Relaxed structures from a DFT study of Bi on Si's site in Si3N4 (P63/m)

They can include metastable forms and reference structures, such as a clean host or a free molecule. Learned potentials proposed many of the starting structures, and made any amorphous part.

A periodic cell (BiN96Si71, charge -2, net moment 1 μB), relaxed in DD-r2SCAN (24.8% exact exchange):
168
Lattice="0 -13.1054 0 11.3496 -6.5527 0 -3.7832 6.5527 11.5686" pbc="T T T"
N 8.581 -15.239 0.707
Si 5.367 -14.624 0.713
Si 9.989 -14.25 0.707
N 5.189 -12.916 0.704
N 1.352 -11.163 0.712
N 8.935 -11.145 0.727
Si -0.216 -10.448 0.716
Si 7.35 -10.427 0.742
N 0 -8.742 0.703
N 4.793 -8.743 0.743
N 7.561 -8.726 0.701
Si 1.584 -8.08 0.72
Si 9.143 -8.063 0.741
N 1.421 -6.356 0.728
N 8.982 -6.34 0.72
N 5.179 -4.475 0.694
Si 3.58 -3.874 0.723
N 1.021 -2.191 0.716
N 3.774 -2.169 0.727
Si 2.392 -1.156 0.721
Si 6.189 -7.668 0.8
N 3.753 -11.02 2.109
N 6.191 -6.611 2.079
Si 6.06 -4.961 2.119
N 10.342 -17.492 2.16
Si 7.796 -15.716 2.165
N 6.205 -15.046 2.163
N 2.327 -13.34 2.17
N 9.989 -13.319 2.152
Si 5.174 -11.98 2.159
Si 2.169 -11.632 2.16
Si 9.758 -11.605 2.178
N 6.552 -10.973 2.16
Si 3.973 -9.331 2.158
N 2.368 -8.598 2.162
N 10.012 -8.479 2.161
Si 1.374 -5.408 2.174
Si 8.94 -5.412 2.18
N 0.002 -4.377 2.168
N 2.78 -4.378 2.182
N 7.627 -4.3 2.162
Si 0.196 -2.662 2.169
N 8.57 -15.201 3.615
Si 5.377 -14.608 3.615
Si 9.984 -14.235 3.614
N 5.184 -12.908 3.614
N 8.915 -11.257 3.615
N 1.357 -11.169 3.615
Si -0.222 -10.47 3.615
Si 7.359 -10.388 3.614
N 4.705 -8.985 3.614
N -0.033 -8.761 3.616
N 7.649 -8.809 3.614
Si 1.543 -8.132 3.614
Si 9.082 -8.084 3.617
Bi 4.393 -6.851 3.616
N 1.387 -6.383 3.615
N 9.019 -6.332 3.617
N 5.227 -4.459 3.616
Si 3.592 -3.836 3.617
N 1.022 -2.205 3.617
N 3.784 -2.149 3.615
Si 2.38 -1.16 3.617
Si 5.174 -11.98 5.069
Si 2.169 -11.633 5.07
N 3.753 -11.021 5.119
N 6.552 -10.973 5.068
Si 3.973 -9.332 5.071
N 2.368 -8.599 5.066
N -1.361 -6.766 5.078
N 6.19 -6.611 5.148
Si 1.374 -5.407 5.056
Si 8.94 -5.412 5.054
Si -1.591 -5.052 5.052
Si 6.06 -4.961 5.113
N 0.001 -4.377 5.062
N 2.781 -4.379 5.051
N 7.627 -4.3 5.073
Si 0.197 -2.662 5.066
Si 7.795 -2.61 5.065
N -1.337 -1.926 5.072
N 6.204 -1.941 5.068
N 2.327 -0.235 5.064
N -1.008 2.167 5.071
Si 6.189 -7.667 6.428
N 8.58 -15.237 6.523
N 5.189 -12.916 6.524
N 1.353 -11.163 6.517
N 8.933 -11.146 6.504
Si -0.214 -10.449 6.514
Si 7.348 -10.426 6.485
N -0.001 -8.742 6.532
N 4.794 -8.742 6.485
N 7.561 -8.725 6.527
Si 1.584 -8.079 6.507
Si 9.143 -8.063 6.492
Si -1.361 -7.697 6.521
N 1.42 -6.355 6.501
N 8.983 -6.34 6.515
N 5.18 -4.474 6.539
Si 3.58 -3.874 6.512
N 1.021 -2.193 6.518
N 3.774 -2.17 6.502
Si 5.365 -1.518 6.519
Si 2.392 -1.157 6.516
N 6.556 -10.941 7.949
Si 4.008 -9.212 7.939
Si 1.38 -5.405 7.948
Si -1.587 -5.036 7.947
Si 5.162 -11.956 7.955
N 3.784 -10.923 7.963
N 2.419 -8.517 7.953
N -1.391 -6.753 7.964
N 6.14 -6.76 7.951
Si 5.979 -5.045 7.955
N 0.001 -4.376 7.951
N 2.776 -4.392 7.952
N 7.568 -4.368 7.962
Si 0.204 -2.667 7.958
Si 7.774 -2.661 7.958
N -1.368 -1.962 7.953
N 6.202 -1.955 7.965
N 2.372 -0.209 7.957
Si -2.41 1.148 7.954
Si 2.202 1.508 7.956
N -1.02 2.174 7.964
Si 7.353 -10.439 9.39
N 0.003 -8.735 9.408
N 4.8 -8.721 9.396
N 7.567 -8.733 9.402
Si 1.589 -8.065 9.396
Si -1.373 -7.702 9.404
Si 6.191 -7.696 9.381
N 1.406 -6.349 9.393
N -2.417 -4.591 9.396
N 5.154 -4.588 9.408
Si 3.577 -3.89 9.405
N 1.014 -2.175 9.4
N 3.781 -2.182 9.389
Si -2.198 -1.515 9.395
Si 5.364 -1.511 9.408
Si 2.402 -1.148 9.414
N -2.373 0.204 9.403
N 5.185 0.205 9.403
N 1.369 1.963 9.395
Si -0.205 2.661 9.404
N -2.768 4.386 9.403
Si 5.156 -11.957 10.85
N 3.784 -10.922 10.844
N 6.547 -10.933 10.836
Si 3.995 -9.216 10.838
N 2.421 -8.509 10.836
N -1.409 -6.758 10.847
N 6.177 -6.753 10.835
Si 1.38 -5.402 10.843
Si -1.583 -5.039 10.841
N 0.001 -4.371 10.832
N 2.773 -4.389 10.846
N 7.569 -4.374 10.847
Si 7.769 -2.665 10.847
N -1.365 -1.966 10.842
N 6.198 -1.959 10.849
N 2.354 -0.21 10.844
Si -2.405 1.145 10.85
Si 2.196 1.505 10.848
Si 5.98 -5.039 10.852
Si 0.222 -2.658 10.858
N -1.009 2.163 10.851

A periodic cell (BiN96Si71, charge +1), relaxed in r2SCAN:
168
Lattice="0 -13.173 0 11.4081 -6.5865 0 -3.8027 6.5865 11.6245" pbc="T T T"
N 8.625 -15.357 0.739
Si 5.393 -14.695 0.731
Si 10.026 -14.339 0.75
N 5.205 -12.972 0.739
N 1.365 -11.206 0.731
Si -0.216 -10.502 0.733
N -0.001 -8.786 0.735
N 4.815 -8.758 0.722
N 7.6 -8.783 0.722
Si 1.589 -8.104 0.723
Si 9.189 -8.107 0.734
Si 6.217 -7.744 0.713
N 1.395 -6.377 0.708
N 9.009 -6.386 0.731
N 5.169 -4.611 0.694
Si 3.583 -3.91 0.706
N 1.013 -2.174 0.726
N 3.801 -2.198 0.725
Si 2.423 -1.155 0.734
N 8.948 -11.217 0.806
Si 7.367 -10.492 0.762
Si 6.006 -5.073 2.128
N 2.762 -4.406 2.147
N 10.38 -17.585 2.183
Si 7.811 -15.85 2.188
N 6.227 -15.147 2.183
N 2.389 -13.378 2.182
N 10 -13.384 2.196
Si 5.171 -12.02 2.191
Si 2.204 -11.654 2.177
Si 9.806 -11.662 2.233
N 3.793 -10.978 2.175
N 6.565 -10.993 2.208
Si 4.008 -9.262 2.171
N 2.426 -8.552 2.173
N 10.027 -8.555 2.182
N 6.198 -6.794 2.16
Si 1.368 -5.433 2.165
Si 8.98 -5.433 2.182
N -0.014 -4.392 2.179
N 7.595 -4.394 2.184
Si 0.202 -2.674 2.179
N 8.621 -15.35 3.642
Si 5.386 -14.695 3.63
Si 10.032 -14.334 3.642
N 5.205 -12.974 3.64
N 1.37 -11.198 3.627
Si -0.215 -10.5 3.63
N 0 -8.788 3.637
N 4.821 -8.766 3.621
N 7.604 -8.785 3.627
Si 1.591 -8.108 3.626
Si 9.194 -8.103 3.634
Si 6.223 -7.751 3.607
N 1.399 -6.384 3.618
N 9.004 -6.376 3.64
N 5.145 -4.629 3.553
Si 3.564 -3.904 3.594
N 1.011 -2.173 3.627
N 3.795 -2.195 3.629
Si 2.412 -1.153 3.63
N 8.966 -11.207 3.665
Si 7.385 -10.5 3.65
Si 5.999 -5.082 4.962
N 2.698 -4.359 5.029
Si 5.189 -12.027 5.09
Si 2.22 -11.646 5.067
N 3.812 -10.987 5.072
N 6.587 -11.009 5.101
Si 4.012 -9.272 5.069
N 2.437 -8.553 5.076
N -1.374 -6.782 5.081
N 6.205 -6.801 5.068
Si 1.346 -5.435 5.064
Si 8.985 -5.427 5.091
Si -1.599 -5.067 5.103
N -0.02 -4.387 5.09
N 7.58 -4.388 5.116
Si 0.208 -2.676 5.078
Si 7.809 -2.657 5.09
N -1.372 -1.969 5.081
N 6.217 -1.974 5.088
N 2.377 -0.196 5.077
N -1.025 2.187 5.093
N 5.006 -4.578 6.271
N 8.629 -15.26 6.519
N 1.407 -11.175 6.517
Si -0.17 -10.482 6.518
Si 7.403 -10.525 6.547
N 0.023 -8.77 6.537
N 4.824 -8.788 6.52
N 7.625 -8.814 6.513
Si 1.617 -8.096 6.534
Si 9.204 -8.119 6.532
Si 6.237 -7.807 6.492
Si -1.338 -7.713 6.534
N 1.426 -6.371 6.53
N 9.031 -6.388 6.54
Si 3.462 -3.838 6.477
N 1.017 -2.178 6.536
N 3.77 -2.155 6.542
Si 5.376 -1.523 6.531
Si 2.389 -1.118 6.535
N 5.226 -12.976 6.551
N 8.983 -11.224 6.558
Si 5.191 -12.018 7.996
N 3.816 -10.978 7.989
N 6.592 -11.003 8.001
Si 4.028 -9.265 7.991
N 2.453 -8.54 7.991
N 6.237 -6.963 7.991
N -1.365 -6.785 7.999
Si 1.383 -5.435 7.992
Si -1.579 -5.068 8.003
Bi 5.998 -4.94 7.992
N 0.01 -4.388 7.994
N 2.789 -4.394 7.99
N 7.901 -4.267 7.993
Si 0.209 -2.675 7.989
Si 7.896 -2.549 7.995
N 6.207 -2.066 7.994
N -1.376 -1.976 7.99
N 2.359 -0.178 7.985
Si -2.27 1.128 7.988
Si 2.219 1.545 7.98
N -0.909 2.157 7.984
N 0.023 -8.769 9.448
Si 1.617 -8.096 9.448
N -2.425 -4.637 9.449
N 1.018 -2.178 9.441
N 3.771 -2.156 9.435
Si -2.204 -1.533 9.448
Si 2.39 -1.119 9.435
N -2.378 0.198 9.435
N 5.227 0.197 9.441
N 1.406 1.998 9.442
Si -0.171 2.692 9.448
Si 7.404 -10.525 9.455
N 4.824 -8.789 9.463
N 7.625 -8.814 9.474
Si 6.236 -7.808 9.49
Si -1.339 -7.711 9.464
N 1.426 -6.371 9.453
Si 3.462 -3.839 9.503
Si 5.376 -1.523 9.457
N -2.78 4.5 9.472
N 5.007 -4.578 9.713
Si 5.191 -12.027 10.903
N 3.812 -10.988 10.907
N 6.59 -11.01 10.904
Si 4.012 -9.273 10.914
N 2.437 -8.554 10.906
N -1.376 -6.78 10.918
N 6.203 -6.802 10.915
Si 1.345 -5.435 10.919
Si -1.6 -5.065 10.91
N -0.02 -4.386 10.897
N 7.579 -4.387 10.87
Si 0.208 -2.676 10.899
Si 7.809 -2.656 10.901
N -1.372 -1.969 10.899
N 6.217 -1.973 10.901
N 2.38 -0.197 10.892
Si -2.426 1.16 10.882
Si 2.221 1.525 10.886
N -1.029 2.189 10.872
Si 5.999 -5.083 11.022
N 2.699 -4.359 10.951

A periodic cell (BiN96Si71, charge -1), relaxed in r2SCAN:
168
Lattice="0 -13.173 0 11.4081 -6.5865 0 -3.8027 6.5865 11.6245" pbc="T T T"
N 8.553 -15.284 0.729
Si 5.401 -14.719 0.727
Si 10.089 -14.362 0.728
N 5.255 -12.999 0.727
N 1.372 -11.239 0.727
N 8.958 -11.202 0.727
Si 7.386 -10.508 0.728
Si -0.194 -10.424 0.728
N 4.902 -8.903 0.727
N -0.07 -8.809 0.727
N 7.627 -8.794 0.726
Si 9.194 -8.069 0.727
Si 6.258 -7.776 0.727
Bi 3.119 -7.097 0.726
N 8.965 -6.364 0.728
N 1.187 -6.169 0.725
N 5.162 -4.597 0.726
Si 3.564 -3.877 0.725
N 1.004 -2.165 0.724
N 3.792 -2.182 0.727
Si 2.408 -1.149 0.725
N 10.407 -17.624 2.188
Si 7.815 -15.834 2.172
N 6.205 -15.174 2.195
N 2.39 -13.393 2.184
N 9.978 -13.361 2.186
Si 5.211 -12.067 2.186
Si 2.197 -11.667 2.169
Si 9.771 -11.658 2.188
N 3.819 -11.06 2.194
N 6.585 -11.006 2.187
Si 4.09 -9.384 2.248
N 10.029 -8.485 2.179
N 6.153 -6.809 2.173
Si 8.995 -5.417 2.184
Si 1.256 -5.337 2.192
Si 6.015 -5.061 2.177
N 2.754 -4.398 2.182
N 7.6 -4.388 2.182
N -0.09 -4.305 2.231
Si 0.18 -2.618 2.184
N 2.624 -8.531 2.286
N 8.63 -15.348 3.631
Si 5.39 -14.712 3.645
Si 10.047 -14.327 3.612
N 5.232 -12.988 3.649
N 1.386 -11.2 3.632
Si -0.203 -10.491 3.616
Si 7.384 -10.493 3.647
N 0.026 -8.778 3.641
N 7.624 -8.78 3.626
Si 1.621 -8.094 3.583
Si 9.198 -8.084 3.64
Si 6.242 -7.754 3.647
N 1.381 -6.354 3.608
N 8.983 -6.371 3.641
N 5.166 -4.63 3.629
Si 3.583 -3.918 3.635
N 1.012 -2.161 3.634
N 3.795 -2.204 3.646
Si 2.421 -1.156 3.636
N 8.956 -11.203 3.65
N 4.926 -8.862 3.68
Si 5.187 -12.021 5.093
Si 2.213 -11.651 5.083
N 3.804 -10.981 5.096
N 6.588 -11.004 5.101
Si 4.021 -9.262 5.102
N 2.447 -8.531 5.082
N -1.406 -6.795 5.082
N 6.191 -6.794 5.089
Si 1.372 -5.438 5.078
Si 8.986 -5.422 5.088
Si -1.598 -5.072 5.088
Si 6.013 -5.069 5.085
N -0.006 -4.39 5.091
N 2.778 -4.416 5.086
N 7.601 -4.386 5.085
Si 0.205 -2.674 5.081
Si 7.823 -2.672 5.081
N -1.372 -1.958 5.085
N 6.229 -1.982 5.095
N 2.401 -0.204 5.087
N -1.015 2.177 5.08
N 8.628 -15.347 6.537
N 5.211 -12.969 6.545
N 1.373 -11.207 6.538
N 8.982 -11.203 6.545
Si -0.211 -10.499 6.532
Si 7.398 -10.498 6.549
N 0.005 -8.784 6.54
N 7.612 -8.782 6.533
Si 1.599 -8.109 6.526
Si 9.203 -8.1 6.547
Si -1.374 -7.741 6.532
Si 6.229 -7.744 6.55
N 1.404 -6.384 6.533
N 9.007 -6.376 6.538
N 5.175 -4.62 6.534
Si 3.59 -3.918 6.536
N 1.023 -2.179 6.524
N 3.803 -2.199 6.544
Si 5.395 -1.52 6.543
Si 2.421 -1.157 6.536
N 4.828 -8.765 6.556
Si 5.186 -12.008 7.995
N 3.8 -10.975 7.994
N 6.592 -10.996 8.001
Si 4.019 -9.258 8.005
N 2.427 -8.569 7.985
N -1.402 -6.792 7.988
N 6.201 -6.794 7.998
Si 1.38 -5.437 7.984
Si -1.59 -5.066 7.996
Si 6.008 -5.073 7.992
N 0.001 -4.394 7.986
N 2.783 -4.42 7.982
N 7.599 -4.388 7.982
Si 0.216 -2.675 7.979
Si 7.815 -2.674 7.987
N 6.234 -1.962 7.995
N -1.357 -1.94 7.991
N 2.388 -0.207 7.991
Si -2.429 1.152 7.995
Si 2.21 1.52 7.991
N -1.024 2.173 7.985
N -0.008 -8.79 9.434
N 7.632 -8.778 9.436
Si 1.587 -8.126 9.433
Si -1.381 -7.742 9.437
N 1.427 -6.402 9.43
N -2.416 -4.613 9.448
N 5.153 -4.617 9.429
Si 3.581 -3.908 9.434
N 1.124 -2.275 9.399
Si 5.396 -1.498 9.441
Si 2.439 -1.167 9.434
N 5.182 0.215 9.44
N 1.363 1.956 9.447
Si -0.22 2.669 9.438
N -2.791 4.426 9.437
Si 7.403 -10.491 9.465
N 4.828 -8.762 9.454
Si 6.245 -7.741 9.468
N 3.821 -2.194 9.451
Si -2.182 -1.506 9.492
N -2.421 0.234 9.466
N 7.515 -4.305 10.843
Si 0.286 -2.798 10.831
N -1.179 -1.944 10.789
Si 5.192 -12.003 10.897
N 3.797 -10.974 10.897
N 6.605 -11.038 10.892
Si 4.012 -9.247 10.911
N 2.402 -8.588 10.885
N -1.413 -6.807 10.892
N 6.176 -6.774 10.894
Si 1.407 -5.481 10.893
Si -1.606 -5.081 10.91
Si 5.969 -5.072 10.891
N 0.016 -4.474 10.887
N 2.782 -4.42 10.893
Si 7.786 -2.618 10.889
N 6.226 -1.9 10.901
N 2.35 -0.222 10.906
Si -2.546 1.25 10.883
Si 2.212 1.526 10.9
N -1.048 2.189 10.892

A periodic cell (BiN96Si71, charge -2, net moment 1 μB), relaxed in r2SCAN:
168
Lattice="0 -13.173 0 11.4081 -6.5865 0 -3.8027 6.5865 11.6245" pbc="T T T"
N 8.625 -15.317 0.711
Si 5.394 -14.698 0.717
Si 10.04 -14.324 0.711
N 5.216 -12.982 0.708
N 1.359 -11.221 0.715
N 8.98 -11.203 0.731
Si -0.217 -10.502 0.72
Si 7.388 -10.481 0.746
N -0.001 -8.788 0.707
N 4.819 -8.788 0.746
N 7.6 -8.771 0.705
Si 1.591 -8.122 0.723
Si 9.19 -8.104 0.745
N 1.429 -6.389 0.732
N 9.029 -6.374 0.723
N 5.205 -4.498 0.696
Si 3.598 -3.894 0.725
N 1.026 -2.201 0.719
N 3.793 -2.18 0.73
Si 2.405 -1.161 0.724
Si 6.22 -7.707 0.802
N 3.773 -11.076 2.119
N 6.228 -6.647 2.088
Si 6.091 -4.99 2.128
N 10.395 -17.583 2.171
Si 7.836 -15.797 2.176
N 6.237 -15.123 2.174
N 2.339 -13.408 2.181
N 10.04 -13.387 2.163
Si 5.201 -12.04 2.17
Si 2.181 -11.691 2.171
Si 9.808 -11.665 2.189
N 6.586 -11.03 2.171
Si 3.994 -9.378 2.169
N 2.381 -8.643 2.172
N 10.065 -8.522 2.172
Si 1.381 -5.435 2.183
Si 8.985 -5.441 2.19
N 0.002 -4.4 2.179
N 2.795 -4.401 2.192
N 7.666 -4.323 2.173
Si 0.197 -2.675 2.179
N 8.614 -15.279 3.633
Si 5.405 -14.682 3.633
Si 10.034 -14.308 3.632
N 5.212 -12.974 3.632
N 8.961 -11.315 3.633
N 1.363 -11.227 3.632
Si -0.223 -10.525 3.633
Si 7.398 -10.439 3.632
N 4.735 -9.037 3.632
N 7.684 -8.851 3.632
N -0.033 -8.806 3.634
Si 1.55 -8.174 3.632
Si 9.128 -8.127 3.634
Bi 4.403 -6.88 3.633
N 1.397 -6.416 3.632
N 9.065 -6.366 3.634
N 5.253 -4.483 3.633
Si 3.61 -3.854 3.634
N 1.027 -2.216 3.634
N 3.803 -2.159 3.632
Si 2.392 -1.166 3.634
Si 5.201 -12.041 5.094
Si 2.181 -11.693 5.094
N 3.773 -11.077 5.144
N 6.586 -11.03 5.092
Si 3.995 -9.378 5.094
N 2.38 -8.643 5.091
N -1.368 -6.801 5.103
Si 1.381 -5.435 5.081
Si 8.985 -5.441 5.078
Si -1.6 -5.078 5.077
Si 6.091 -4.989 5.14
N 0.002 -4.4 5.086
N 2.796 -4.402 5.076
N 7.666 -4.323 5.097
Si 0.198 -2.675 5.09
Si 7.835 -2.624 5.089
N 6.237 -1.95 5.092
N -1.344 -1.936 5.096
N 2.339 -0.236 5.088
N -1.014 2.177 5.095
N 6.228 -6.647 5.175
N 1.359 -11.221 6.548
N 8.979 -11.204 6.536
Si -0.216 -10.503 6.545
Si 7.386 -10.48 6.517
N 4.82 -8.787 6.517
Si 1.592 -8.121 6.539
Si 9.191 -8.105 6.524
Si 6.221 -7.706 6.461
N 1.428 -6.388 6.532
N 9.03 -6.374 6.547
Si 3.599 -3.894 6.544
N 1.026 -2.204 6.55
N 3.793 -2.181 6.533
Si 2.404 -1.162 6.547
N 8.624 -15.315 6.554
N 5.216 -12.983 6.555
N -0.001 -8.787 6.563
N 7.6 -8.77 6.558
Si -1.368 -7.737 6.552
N 5.206 -4.498 6.571
Si 5.393 -1.526 6.55
Si 5.189 -12.018 7.994
N 3.803 -10.979 8.001
N 6.589 -10.998 7.988
Si 4.028 -9.259 7.978
N 2.433 -8.561 7.991
N -1.398 -6.787 8.003
N 6.171 -6.795 7.991
Si 1.387 -5.433 7.986
Si -1.596 -5.062 7.985
Si 6.009 -5.072 7.994
N 0.001 -4.399 7.989
N 2.79 -4.415 7.991
N 7.607 -4.391 8.001
Si 0.205 -2.68 7.996
Si 7.814 -2.675 7.996
N -1.375 -1.972 7.991
N 6.235 -1.965 8.003
N 2.383 -0.209 7.994
Si -2.422 1.153 7.992
Si 2.213 1.516 7.994
N -1.025 2.184 8.002
Si 7.391 -10.493 9.436
N 4.824 -8.766 9.441
N 7.606 -8.778 9.448
Si 1.598 -8.107 9.441
Si -1.381 -7.742 9.45
Si 6.222 -7.735 9.428
N 1.413 -6.382 9.438
N -2.43 -4.615 9.442
N 1.019 -2.186 9.446
N 3.801 -2.194 9.434
Si -2.209 -1.523 9.441
N -2.385 0.204 9.449
N 5.212 0.206 9.448
N 1.375 1.973 9.44
Si -0.207 2.674 9.449
N -2.782 4.41 9.449
N 0.003 -8.78 9.453
N 5.18 -4.611 9.454
Si 3.595 -3.91 9.451
Si 5.392 -1.519 9.454
Si 2.414 -1.154 9.458
Si 5.183 -12.019 10.902
N 3.803 -10.979 10.896
N 6.58 -10.99 10.889
Si 4.016 -9.263 10.891
N 2.434 -8.553 10.889
N -1.417 -6.792 10.899
N 6.208 -6.788 10.889
Si 1.388 -5.43 10.895
Si -1.591 -5.065 10.893
Si 6.01 -5.066 10.905
N 0.001 -4.393 10.884
N 2.788 -4.412 10.899
N 7.608 -4.397 10.9
Si 0.224 -2.672 10.91
Si 7.809 -2.679 10.9
N -1.372 -1.976 10.895
N 6.23 -1.969 10.902
N 2.365 -0.211 10.895
Si -2.417 1.151 10.902
Si 2.207 1.512 10.9
N -1.015 2.174 10.903
